Relaxed structures from a DFT study of these cases:
- dicarbonyl(cyclopentadienyl)(ethyl)ruthenium adsorbed on bare Mo(110)
- the reaction RuCpEt(CO)2 → Ru(C5H5)Et(CO)* + CO* (RuCpEt(CO)2 = dicarbonyl(cyclopentadienyl)(ethyl)ruthenium) on bare Mo(110)
- the reaction RuCpEt(CO)2 → C9H9O2Ru* + H* (by C-H scission; RuCpEt(CO)2 = dicarbonyl(cyclopentadienyl)(ethyl)ruthenium) on bare Mo(110)
- the reaction RuCpEt(CO)2 → Ru(C5H5)(CO)2* + Et* (RuCpEt(CO)2 = dicarbonyl(cyclopentadienyl)(ethyl)ruthenium) on bare Mo(110)

They can include metastable forms and reference structures, such as a clean host or a free molecule. Learned potentials proposed many of the starting structures, and made any amorphous part.

A slab (C9H10Mo64O2Ru), relaxed in r2SCAN+rVV10 with the first 32 atoms held:
86
Lattice="10.8912 0 0 -3.6304 10.2683 0 0 0 27.5" pbc="T T F"
Mo 0.908 1.284 6
Mo 3.63 1.284 6
Mo 6.353 1.284 6
Mo 9.076 1.284 6
Mo 0 3.851 6
Mo 2.723 3.851 6
Mo 5.446 3.851 6
Mo 8.168 3.851 6
Mo -0.908 6.418 6
Mo 1.815 6.418 6
Mo 4.538 6.418 6
Mo 7.261 6.418 6
Mo -1.815 8.985 6
Mo 0.908 8.985 6
Mo 3.63 8.985 6
Mo 6.353 8.985 6
Mo 0 0 8.223
Mo 2.723 0 8.223
Mo 5.446 0 8.223
Mo 8.168 0 8.223
Mo -0.908 2.567 8.223
Mo 1.815 2.567 8.223
Mo 4.538 2.567 8.223
Mo 7.261 2.567 8.223
Mo -1.815 5.134 8.223
Mo 0.908 5.134 8.223
Mo 3.63 5.134 8.223
Mo 6.353 5.134 8.223
Mo -2.723 7.701 8.223
Mo 0 7.701 8.223
Mo 2.723 7.701 8.223
Mo 5.446 7.701 8.223
Mo 0.875 1.251 10.403
Mo 9.07 1.27 10.432
Mo 2.71 3.867 10.45
Mo 1.826 6.42 10.446
Mo 4.545 6.435 10.423
Mo 7.264 6.417 10.443
Mo -1.812 8.977 10.443
Mo 6.348 8.977 10.45
Mo 3.641 1.283 10.452
Mo 6.341 1.297 10.469
Mo 8.183 3.838 10.457
Mo 0 3.853 10.487
Mo 5.432 3.858 10.468
Mo -0.879 6.41 10.474
Mo 0.913 8.993 10.458
Mo 3.624 8.992 10.463
Mo 1.818 2.447 12.541
Mo 5.419 0.043 12.601
Mo 8.185 0.021 12.575
Mo 7.245 2.578 12.576
Mo 3.589 5.17 12.627
Mo 6.359 5.158 12.553
Mo 8.976 5.205 12.632
Mo 0.006 7.716 12.554
Mo 2.737 7.684 12.573
Mo 5.443 7.698 12.569
Mo 8.145 7.749 12.595
Mo -3.618 10.242 12.566
Mo -0.884 10.261 12.591
Mo -0.886 2.585 12.709
Mo 4.593 2.582 12.718
Mo 0.959 5.118 12.889
C 2.557 3.726 13.969
C -1.128 3.891 14.258
O 3.825 3.877 14.381
H 0.642 6.251 14.41
O 8.999 4.758 14.77
Ru 0.819 3.406 15.017
C 0.813 5.526 15.319
H -0.042 0.523 15.502
H 2.954 5.837 15.643
H 2.577 1.13 15.708
H -0.133 5.726 15.826
C 0.377 1.38 16.008
C 1.759 1.693 16.133
C 1.991 6.121 16.068
H 1.938 7.216 16.062
C -0.361 2.38 16.707
H 9.454 2.443 16.768
C 1.878 2.893 16.901
H 1.98 5.802 17.113
H 2.801 3.382 17.169
C 0.558 3.304 17.258
H 0.298 4.182 17.828

A slab (C9H10Mo64O2Ru), relaxed in r2SCAN+rVV10 with the first 32 atoms held:
86
Lattice="10.8912 0 0 -3.6304 10.2683 0 0 0 27.5" pbc="T T F"
Mo 0.908 1.284 6
Mo 3.63 1.284 6
Mo 6.353 1.284 6
Mo 9.076 1.284 6
Mo 0 3.851 6
Mo 2.723 3.851 6
Mo 5.446 3.851 6
Mo 8.168 3.851 6
Mo -0.908 6.418 6
Mo 1.815 6.418 6
Mo 4.538 6.418 6
Mo 7.261 6.418 6
Mo -1.815 8.985 6
Mo 0.908 8.985 6
Mo 3.63 8.985 6
Mo 6.353 8.985 6
Mo 0 0 8.223
Mo 2.723 0 8.223
Mo 5.446 0 8.223
Mo 8.168 0 8.223
Mo -0.908 2.567 8.223
Mo 1.815 2.567 8.223
Mo 4.538 2.567 8.223
Mo 7.261 2.567 8.223
Mo -1.815 5.134 8.223
Mo 0.908 5.134 8.223
Mo 3.63 5.134 8.223
Mo 6.353 5.134 8.223
Mo -2.723 7.701 8.223
Mo 0 7.701 8.223
Mo 2.723 7.701 8.223
Mo 5.446 7.701 8.223
Mo 0.89 1.255 10.43
Mo 3.623 1.269 10.442
Mo 2.699 3.812 10.417
Mo 7.271 6.432 10.442
Mo 4.564 6.452 10.418
Mo 6.373 9.011 10.429
Mo 6.334 1.295 10.457
Mo 9.052 1.301 10.466
Mo 0.004 3.84 10.47
Mo 5.442 3.856 10.479
Mo 8.15 3.865 10.457
Mo -0.886 6.406 10.464
Mo 1.808 6.422 10.468
Mo -1.799 8.973 10.458
Mo 0.924 8.969 10.463
Mo 3.641 8.986 10.469
Mo 3.602 5.164 12.5
Mo 8.161 0.039 12.563
Mo 1.811 2.506 12.616
Mo 7.209 2.588 12.643
Mo 9.945 2.56 12.564
Mo -1.811 5.129 12.57
Mo 0.074 7.647 12.613
Mo -2.723 7.702 12.572
Mo 5.497 7.718 12.616
Mo -0.906 10.267 12.572
Mo 1.818 10.26 12.576
Mo 7.26 10.266 12.559
Mo 4.482 2.529 12.693
Mo 0.873 5.106 12.711
Mo 6.376 5.2 12.694
Mo 2.731 7.756 12.714
C 3.056 3.697 14.02
C 4.749 6.2 14.026
O 1.739 3.753 14.33
O 4.269 7.422 14.343
H 7.337 2.299 14.73
Ru 4.687 4.425 14.952
C 6.601 2.959 15.239
H 2.495 5.943 15.327
H 7.728 4.877 15.469
H 5.02 1.48 15.799
C 6.902 4.25 15.775
C 5.477 2.446 15.96
C 3.112 5.431 16.065
H 2.515 4.616 16.474
C 5.967 4.542 16.791
H 4.254 7.141 16.785
C 5.08 3.415 16.909
C 3.535 6.404 17.145
H 5.962 5.428 17.401
H 2.653 6.96 17.485
H 4.278 3.309 17.623
H 3.95 5.907 18.024

A slab (C9H10Mo64O2Ru), relaxed in r2SCAN+rVV10 with the first 32 atoms held:
86
Lattice="10.8912 0 0 -3.6304 10.2683 0 0 0 27.5" pbc="T T F"
Mo 0.908 1.284 6
Mo 3.63 1.284 6
Mo 6.353 1.284 6
Mo 9.076 1.284 6
Mo 0 3.851 6
Mo 2.723 3.851 6
Mo 5.446 3.851 6
Mo 8.168 3.851 6
Mo -0.908 6.418 6
Mo 1.815 6.418 6
Mo 4.538 6.418 6
Mo 7.261 6.418 6
Mo -1.815 8.985 6
Mo 0.908 8.985 6
Mo 3.63 8.985 6
Mo 6.353 8.985 6
Mo 0 0 8.223
Mo 2.723 0 8.223
Mo 5.446 0 8.223
Mo 8.168 0 8.223
Mo -0.908 2.567 8.223
Mo 1.815 2.567 8.223
Mo 4.538 2.567 8.223
Mo 7.261 2.567 8.223
Mo -1.815 5.134 8.223
Mo 0.908 5.134 8.223
Mo 3.63 5.134 8.223
Mo 6.353 5.134 8.223
Mo -2.723 7.701 8.223
Mo 0 7.701 8.223
Mo 2.723 7.701 8.223
Mo 5.446 7.701 8.223
Mo 9.057 1.244 10.407
Mo 3.625 1.305 10.447
Mo 6.345 1.284 10.44
Mo 0.006 3.855 10.446
Mo 2.715 3.865 10.444
Mo 1.834 6.435 10.423
Mo 0.909 8.985 10.446
Mo 6.352 8.975 10.442
Mo 0.906 1.282 10.502
Mo 5.448 3.859 10.456
Mo 8.164 3.854 10.45
Mo -0.894 6.404 10.462
Mo 4.549 6.41 10.463
Mo 7.285 6.411 10.469
Mo -1.825 8.996 10.476
Mo 3.629 8.98 10.454
Mo 9.855 2.556 12.547
Mo 4.522 2.569 12.563
Mo 7.236 2.568 12.588
Mo 0.96 5.119 12.599
Mo 3.594 5.11 12.582
Mo 6.393 5.123 12.59
Mo -2.679 7.684 12.578
Mo 0.06 7.687 12.559
Mo 2.74 7.698 12.574
Mo 5.45 7.69 12.569
Mo 1.802 10.266 12.592
Mo 4.543 10.261 12.554
Mo 10.854 0.019 12.708
Mo -1.82 5.202 12.725
Mo -0.776 10.218 12.669
Mo 1.771 2.504 12.79
C -0.06 3.691 13.993
C 1.432 0.867 14.126
O -2.114 9.813 14.315
O -0.331 4.95 14.359
H 2.46 3.488 14.955
Ru 0.144 2.024 15.102
H 8.024 1.576 15.297
H 5.951 9.681 15.649
C 1.918 3.08 15.82
C 8.925 1.539 15.895
C 9.747 0.387 16.085
H 3.25 1.39 16.069
H 1.531 3.948 16.36
C 2.879 2.245 16.639
C 9.454 2.604 16.675
H 9.063 3.609 16.726
H 3.751 2.848 16.92
C -0.089 0.748 16.964
H 0.704 0.101 17.303
C -0.279 2.117 17.325
H 2.441 1.862 17.563
H 0.355 2.687 17.985

A slab (C9H10Mo64O2Ru), relaxed in r2SCAN+rVV10 with the first 32 atoms held:
86
Lattice="10.8912 0 0 -3.6304 10.2683 0 0 0 27.5" pbc="T T F"
Mo 0.908 1.284 6
Mo 3.63 1.284 6
Mo 6.353 1.284 6
Mo 9.076 1.284 6
Mo 0 3.851 6
Mo 2.723 3.851 6
Mo 5.446 3.851 6
Mo 8.168 3.851 6
Mo -0.908 6.418 6
Mo 1.815 6.418 6
Mo 4.538 6.418 6
Mo 7.261 6.418 6
Mo -1.815 8.985 6
Mo 0.908 8.985 6
Mo 3.63 8.985 6
Mo 6.353 8.985 6
Mo 0 0 8.223
Mo 2.723 0 8.223
Mo 5.446 0 8.223
Mo 8.168 0 8.223
Mo -0.908 2.567 8.223
Mo 1.815 2.567 8.223
Mo 4.538 2.567 8.223
Mo 7.261 2.567 8.223
Mo -1.815 5.134 8.223
Mo 0.908 5.134 8.223
Mo 3.63 5.134 8.223
Mo 6.353 5.134 8.223
Mo -2.723 7.701 8.223
Mo 0 7.701 8.223
Mo 2.723 7.701 8.223
Mo 5.446 7.701 8.223
Mo 6.373 1.309 10.43
Mo -0.007 3.836 10.442
Mo 8.151 3.822 10.431
Mo -0.932 6.379 10.417
Mo 0.933 9.02 10.418
Mo 3.641 8.998 10.442
Mo 0.925 1.268 10.463
Mo 3.64 1.284 10.47
Mo 9.092 1.271 10.457
Mo 2.703 3.863 10.458
Mo 5.422 3.868 10.466
Mo 1.811 6.423 10.478
Mo 4.52 6.432 10.457
Mo 7.264 6.406 10.47
Mo -1.823 8.988 10.467
Mo 6.375 8.974 10.464
Mo -0.027 7.731 12.5
Mo 5.497 0.017 12.616
Mo 8.17 0 12.572
Mo -0.906 2.565 12.571
Mo 1.818 2.559 12.577
Mo 4.531 2.606 12.562
Mo 7.26 2.566 12.559
Mo 6.315 5.127 12.563
Mo 9.072 5.074 12.616
Mo 3.577 5.156 12.641
Mo 5.45 7.696 12.571
Mo -3.556 10.214 12.613
Mo 2.733 0.054 12.715
Mo 0.852 5.097 12.694
Mo 8.134 7.673 12.71
Mo 2.745 7.767 12.693
C -0.57 6.262 14.02
C 1.112 8.771 14.023
O -1.887 6.32 14.329
O 0.639 9.994 14.345
H 3.713 4.881 14.743
Ru 1.058 6.996 14.953
C 2.981 5.539 15.254
H -1.139 8.508 15.327
H 4.099 7.465 15.461
H 1.404 4.062 15.826
C 3.276 6.838 15.774
C 1.859 5.03 15.98
C -0.521 7.999 16.065
H -1.115 7.181 16.473
C 2.339 7.137 16.787
H 0.609 9.715 16.788
C 1.458 6.007 16.918
C -0.105 8.973 17.146
H 2.331 8.03 17.387
H -0.991 9.521 17.488
H 0.657 5.906 17.633
H 0.315 8.478 18.025

A slab (C9H10Mo64O2Ru), relaxed in r2SCAN+rVV10 with the first 32 atoms held:
86
Lattice="10.8912 0 0 -3.6304 10.2683 0 0 0 27.5" pbc="T T F"
Mo 0.908 1.284 6
Mo 3.63 1.284 6
Mo 6.353 1.284 6
Mo 9.076 1.284 6
Mo 0 3.851 6
Mo 2.723 3.851 6
Mo 5.446 3.851 6
Mo 8.168 3.851 6
Mo -0.908 6.418 6
Mo 1.815 6.418 6
Mo 4.538 6.418 6
Mo 7.261 6.418 6
Mo -1.815 8.985 6
Mo 0.908 8.985 6
Mo 3.63 8.985 6
Mo 6.353 8.985 6
Mo 0 0 8.223
Mo 2.723 0 8.223
Mo 5.446 0 8.223
Mo 8.168 0 8.223
Mo -0.908 2.567 8.223
Mo 1.815 2.567 8.223
Mo 4.538 2.567 8.223
Mo 7.261 2.567 8.223
Mo -1.815 5.134 8.223
Mo 0.908 5.134 8.223
Mo 3.63 5.134 8.223
Mo 6.353 5.134 8.223
Mo -2.723 7.701 8.223
Mo 0 7.701 8.223
Mo 2.723 7.701 8.223
Mo 5.446 7.701 8.223
Mo 0.888 1.274 10.445
Mo 2.709 3.809 10.423
Mo -0.908 6.42 10.448
Mo 7.268 6.438 10.434
Mo 6.373 9.006 10.435
Mo 3.611 1.273 10.453
Mo 6.347 1.29 10.451
Mo 9.063 1.298 10.456
Mo 0.001 3.841 10.454
Mo 5.446 3.863 10.464
Mo 8.153 3.861 10.457
Mo 1.824 6.417 10.463
Mo 4.545 6.428 10.456
Mo -1.803 8.983 10.46
Mo 0.928 8.975 10.451
Mo 3.643 8.974 10.472
Mo 8.165 0.05 12.564
Mo 4.599 2.536 12.633
Mo -0.907 2.588 12.589
Mo 7.289 2.571 12.637
Mo 3.532 5.053 12.594
Mo 0.867 5.167 12.576
Mo 9.036 5.157 12.571
Mo 0.045 7.69 12.593
Mo 5.505 7.698 12.633
Mo 8.153 7.712 12.582
Mo -0.88 10.248 12.558
Mo 1.848 10.246 12.587
Mo 7.246 10.263 12.561
Mo 1.754 2.562 12.673
Mo 6.366 5.188 12.682
Mo 2.73 7.744 12.713
C 4.71 6.119 13.978
C 3.369 3.18 14.216
O 4.246 7.357 14.317
O 2.302 2.703 14.723
H 7.435 2.454 14.938
Ru 4.829 4.337 14.974
H 2.397 5.567 15.155
H 7.791 5.085 15.448
C 6.762 3.1 15.51
C 6.998 4.466 15.841
C 3.044 5.188 15.953
H 5.247 1.638 16.256
C 5.665 2.632 16.293
H 2.547 4.317 16.377
H 3.854 7.102 16.603
C 6.024 4.857 16.794
C 3.26 6.272 16.986
C 5.212 3.707 17.087
H 5.947 5.828 17.254
H 2.286 6.683 17.277
H 4.401 3.667 17.796
H 3.729 5.9 17.9

A slab (C9H10Mo64O2Ru), relaxed in r2SCAN+rVV10 with the first 32 atoms held:
86
Lattice="10.8912 0 0 -3.6304 10.2683 0 0 0 27.5" pbc="T T F"
Mo 0.908 1.284 6
Mo 3.63 1.284 6
Mo 6.353 1.284 6
Mo 9.076 1.284 6
Mo 0 3.851 6
Mo 2.723 3.851 6
Mo 5.446 3.851 6
Mo 8.168 3.851 6
Mo -0.908 6.418 6
Mo 1.815 6.418 6
Mo 4.538 6.418 6
Mo 7.261 6.418 6
Mo -1.815 8.985 6
Mo 0.908 8.985 6
Mo 3.63 8.985 6
Mo 6.353 8.985 6
Mo 0 0 8.223
Mo 2.723 0 8.223
Mo 5.446 0 8.223
Mo 8.168 0 8.223
Mo -0.908 2.567 8.223
Mo 1.815 2.567 8.223
Mo 4.538 2.567 8.223
Mo 7.261 2.567 8.223
Mo -1.815 5.134 8.223
Mo 0.908 5.134 8.223
Mo 3.63 5.134 8.223
Mo 6.353 5.134 8.223
Mo -2.723 7.701 8.223
Mo 0 7.701 8.223
Mo 2.723 7.701 8.223
Mo 5.446 7.701 8.223
Mo 3.61 1.264 10.422
Mo 2.73 3.831 10.431
Mo -0.896 6.418 10.446
Mo 7.278 6.455 10.406
Mo 6.352 8.998 10.449
Mo 0.897 1.285 10.462
Mo 6.343 1.294 10.473
Mo 9.059 1.292 10.464
Mo 0.001 3.849 10.461
Mo 5.439 3.85 10.45
Mo 8.17 3.852 10.458
Mo 1.839 6.394 10.465
Mo 4.544 6.425 10.488
Mo -1.815 8.99 10.453
Mo 0.916 8.98 10.451
Mo 3.636 8.98 10.452
Mo 2.716 0.001 12.571
Mo 10.87 0.005 12.581
Mo 1.852 2.567 12.583
Mo 4.479 2.552 12.606
Mo 9.941 2.581 12.599
Mo -1.794 5.126 12.587
Mo 0.93 5.109 12.577
Mo 6.463 5.189 12.576
Mo -2.707 7.701 12.553
Mo -0.031 7.695 12.575
Mo 5.447 7.708 12.634
Mo 1.805 10.252 12.564
Mo 4.525 10.267 12.573
Mo 7.26 2.524 12.715
Mo 2.643 7.744 12.663
Mo 3.668 5.139 12.763
C 5.501 4.051 13.993
O 5.752 2.778 14.338
C 3.542 6.583 14.362
O 2.817 7.504 14.811
H 3.223 3.727 15.136
Ru 5.128 5.689 15.117
H 7.981 6.814 15.179
H 5.963 8.567 15.575
C 7.111 6.658 15.804
C 3.682 4.256 15.973
C 6.049 7.586 16.022
H 1.986 5.574 16.289
H 4.305 3.535 16.504
C 6.882 5.512 16.614
H 7.503 4.63 16.654
C 2.599 4.857 16.839
C 5.149 7.002 16.953
H 1.929 4.061 17.187
C 5.674 5.725 17.318
H 4.236 7.447 17.315
H 2.981 5.365 17.727
H 5.225 5.038 18.017

A slab (C9H10Mo64O2Ru), relaxed in r2SCAN+rVV10 with the first 32 atoms held:
86
Lattice="10.8912 0 0 -3.6304 10.2683 0 0 0 27.5" pbc="T T F"
Mo 0.908 1.284 6
Mo 3.63 1.284 6
Mo 6.353 1.284 6
Mo 9.076 1.284 6
Mo 0 3.851 6
Mo 2.723 3.851 6
Mo 5.446 3.851 6
Mo 8.168 3.851 6
Mo -0.908 6.418 6
Mo 1.815 6.418 6
Mo 4.538 6.418 6
Mo 7.261 6.418 6
Mo -1.815 8.985 6
Mo 0.908 8.985 6
Mo 3.63 8.985 6
Mo 6.353 8.985 6
Mo 0 0 8.223
Mo 2.723 0 8.223
Mo 5.446 0 8.223
Mo 8.168 0 8.223
Mo -0.908 2.567 8.223
Mo 1.815 2.567 8.223
Mo 4.538 2.567 8.223
Mo 7.261 2.567 8.223
Mo -1.815 5.134 8.223
Mo 0.908 5.134 8.223
Mo 3.63 5.134 8.223
Mo 6.353 5.134 8.223
Mo -2.723 7.701 8.223
Mo 0 7.701 8.223
Mo 2.723 7.701 8.223
Mo 5.446 7.701 8.223
Mo 0.891 1.256 10.431
Mo 3.617 1.273 10.441
Mo 2.699 3.811 10.413
Mo 7.266 6.434 10.441
Mo 4.568 6.454 10.412
Mo 6.373 9.01 10.432
Mo 6.33 1.295 10.453
Mo 9.056 1.297 10.461
Mo 0.002 3.846 10.465
Mo 5.453 3.847 10.506
Mo 8.15 3.869 10.453
Mo -0.89 6.411 10.461
Mo 1.802 6.426 10.461
Mo -1.8 8.974 10.455
Mo 0.919 8.971 10.461
Mo 3.635 8.985 10.464
Mo 3.569 5.185 12.487
Mo 2.722 0.022 12.574
Mo 5.442 0.012 12.556
Mo 8.143 0.059 12.581
Mo 1.849 2.523 12.613
Mo 9.918 2.569 12.579
Mo 9.065 5.128 12.553
Mo 0.072 7.649 12.607
Mo 5.494 7.683 12.615
Mo 8.149 7.696 12.574
Mo -3.612 10.253 12.573
Mo 4.492 2.561 12.743
Mo 7.241 2.566 12.692
Mo 0.849 5.115 12.712
Mo 6.347 5.188 12.744
Mo 2.718 7.768 12.711
H 9.628 0.891 13.695
C 2.876 3.831 14.021
C 4.583 6.301 14.035
O 1.578 3.788 14.352
O 4.196 7.54 14.361
C 6.449 3.108 14.64
Ru 4.547 4.502 14.91
H 7.547 5.025 15.121
H 4.987 1.499 15.248
C 6.781 4.305 15.398
C 5.45 2.455 15.471
H 2.404 5.998 15.513
C 3.074 5.449 16.177
C 5.181 3.22 16.636
C 6.023 4.379 16.593
H 2.502 4.625 16.605
H 4.305 7.114 16.849
C 3.617 6.368 17.251
H 4.511 2.948 17.437
H 6.116 5.136 17.354
H 2.79 6.915 17.721
H 4.126 5.822 18.048

A slab (C9H10Mo64O2Ru), relaxed in r2SCAN+rVV10 with the first 32 atoms held:
86
Lattice="10.8912 0 0 -3.6304 10.2683 0 0 0 27.5" pbc="T T F"
Mo 0.908 1.284 6
Mo 3.63 1.284 6
Mo 6.353 1.284 6
Mo 9.076 1.284 6
Mo 0 3.851 6
Mo 2.723 3.851 6
Mo 5.446 3.851 6
Mo 8.168 3.851 6
Mo -0.908 6.418 6
Mo 1.815 6.418 6
Mo 4.538 6.418 6
Mo 7.261 6.418 6
Mo -1.815 8.985 6
Mo 0.908 8.985 6
Mo 3.63 8.985 6
Mo 6.353 8.985 6
Mo 0 0 8.223
Mo 2.723 0 8.223
Mo 5.446 0 8.223
Mo 8.168 0 8.223
Mo -0.908 2.567 8.223
Mo 1.815 2.567 8.223
Mo 4.538 2.567 8.223
Mo 7.261 2.567 8.223
Mo -1.815 5.134 8.223
Mo 0.908 5.134 8.223
Mo 3.63 5.134 8.223
Mo 6.353 5.134 8.223
Mo -2.723 7.701 8.223
Mo 0 7.701 8.223
Mo 2.723 7.701 8.223
Mo 5.446 7.701 8.223
Mo 0.872 1.253 10.4
Mo 6.323 1.269 10.422
Mo 9.043 1.282 10.446
Mo 2.722 3.869 10.445
Mo 1.838 6.421 10.433
Mo 4.56 6.431 10.427
Mo -1.815 8.974 10.45
Mo 6.343 8.982 10.448
Mo 3.624 1.29 10.453
Mo -0.001 3.837 10.482
Mo 5.444 3.846 10.498
Mo 8.183 3.854 10.473
Mo -0.872 6.397 10.471
Mo 7.276 6.41 10.477
Mo 0.903 8.99 10.457
Mo 3.622 8.99 10.453
Mo 10.883 0.006 12.541
Mo 1.787 2.47 12.533
Mo 8.172 0.004 12.583
Mo 5.416 0.059 12.583
Mo 3.605 5.179 12.635
Mo 6.359 5.267 12.624
Mo -2.72 7.723 12.561
Mo -0.008 7.728 12.55
Mo 2.763 7.701 12.553
Mo 5.428 7.751 12.59
Mo -0.89 10.267 12.593
Mo -0.874 2.55 12.683
Mo 4.548 2.571 12.717
Mo 7.265 2.569 12.656
Mo -1.784 5.09 12.685
Mo 0.953 5.181 12.793
C 2.478 3.773 13.951
C 7.621 3.94 14.005
H 0.732 6.428 14.252
O 3.738 3.877 14.402
O 7.763 5.055 14.583
Ru 0.574 3.574 14.818
C 0.573 5.685 15.149
H 10.228 0.795 15.177
H -0.423 5.98 15.494
C -0.24 1.635 15.711
H 1.944 1.156 15.788
H 2.656 5.837 15.785
C 1.129 1.807 16.068
C 1.665 6.169 16.1
H 1.68 7.264 16.146
H 8.843 2.867 16.172
C 9.907 2.717 16.268
C 1.232 2.985 16.869
C -0.074 3.538 16.983
H 1.494 5.804 17.115
H 2.141 3.385 17.289
H -0.335 4.445 17.506

A slab (C9H10Mo64O2Ru), relaxed in r2SCAN+rVV10 with the first 32 atoms held:
86
Lattice="10.8912 0 0 -3.6304 10.2683 0 0 0 27.5" pbc="T T F"
Mo 0.908 1.284 6
Mo 3.63 1.284 6
Mo 6.353 1.284 6
Mo 9.076 1.284 6
Mo 0 3.851 6
Mo 2.723 3.851 6
Mo 5.446 3.851 6
Mo 8.168 3.851 6
Mo -0.908 6.418 6
Mo 1.815 6.418 6
Mo 4.538 6.418 6
Mo 7.261 6.418 6
Mo -1.815 8.985 6
Mo 0.908 8.985 6
Mo 3.63 8.985 6
Mo 6.353 8.985 6
Mo 0 0 8.223
Mo 2.723 0 8.223
Mo 5.446 0 8.223
Mo 8.168 0 8.223
Mo -0.908 2.567 8.223
Mo 1.815 2.567 8.223
Mo 4.538 2.567 8.223
Mo 7.261 2.567 8.223
Mo -1.815 5.134 8.223
Mo 0.908 5.134 8.223
Mo 3.63 5.134 8.223
Mo 6.353 5.134 8.223
Mo -2.723 7.701 8.223
Mo 0 7.701 8.223
Mo 2.723 7.701 8.223
Mo 5.446 7.701 8.223
Mo 0.869 1.257 10.406
Mo 3.648 1.279 10.449
Mo 9.059 1.278 10.449
Mo 2.727 3.87 10.44
Mo 1.825 6.427 10.444
Mo 4.542 6.447 10.42
Mo 7.266 6.408 10.444
Mo -1.815 8.97 10.446
Mo 6.335 1.305 10.462
Mo -0.006 3.844 10.494
Mo 8.175 3.837 10.465
Mo 5.437 3.854 10.464
Mo -0.893 6.401 10.457
Mo 0.919 8.975 10.464
Mo 3.612 8.999 10.469
Mo 6.345 8.981 10.454
Mo 1.818 2.436 12.513
Mo 5.467 7.708 12.546
Mo 2.673 0.018 12.567
Mo 5.391 0.026 12.64
Mo 8.18 0.03 12.574
Mo 10.875 -0.001 12.572
Mo 7.245 2.573 12.582
Mo 3.633 5.138 12.576
Mo 6.354 5.155 12.56
Mo 8.999 5.214 12.642
Mo -2.706 7.747 12.587
Mo 0.022 7.727 12.605
Mo 9.974 2.542 12.681
Mo 4.569 2.562 12.73
Mo 2.738 7.68 12.674
Mo 0.906 5.097 12.78
C 2.451 3.828 13.962
C -0.543 4.7 14.344
O 3.737 3.906 14.361
C 1.511 8.542 14.377
H 3.379 7.273 14.58
H 0.482 8.198 14.673
H 1.516 9.626 14.679
O -1.615 5.163 14.805
Ru 0.751 3.357 14.904
C 2.549 7.781 15.19
H 1.482 0.545 15.652
H 2.108 6.951 15.743
H 9.766 1.188 15.828
H 3.117 8.438 15.849
C 1.083 1.447 16.092
C -0.3 1.79 16.177
C 1.837 2.498 16.688
H 2.914 2.549 16.742
C -0.39 3.06 16.811
H 9.591 3.614 16.986
C 0.93 3.495 17.142
H 1.19 4.416 17.64
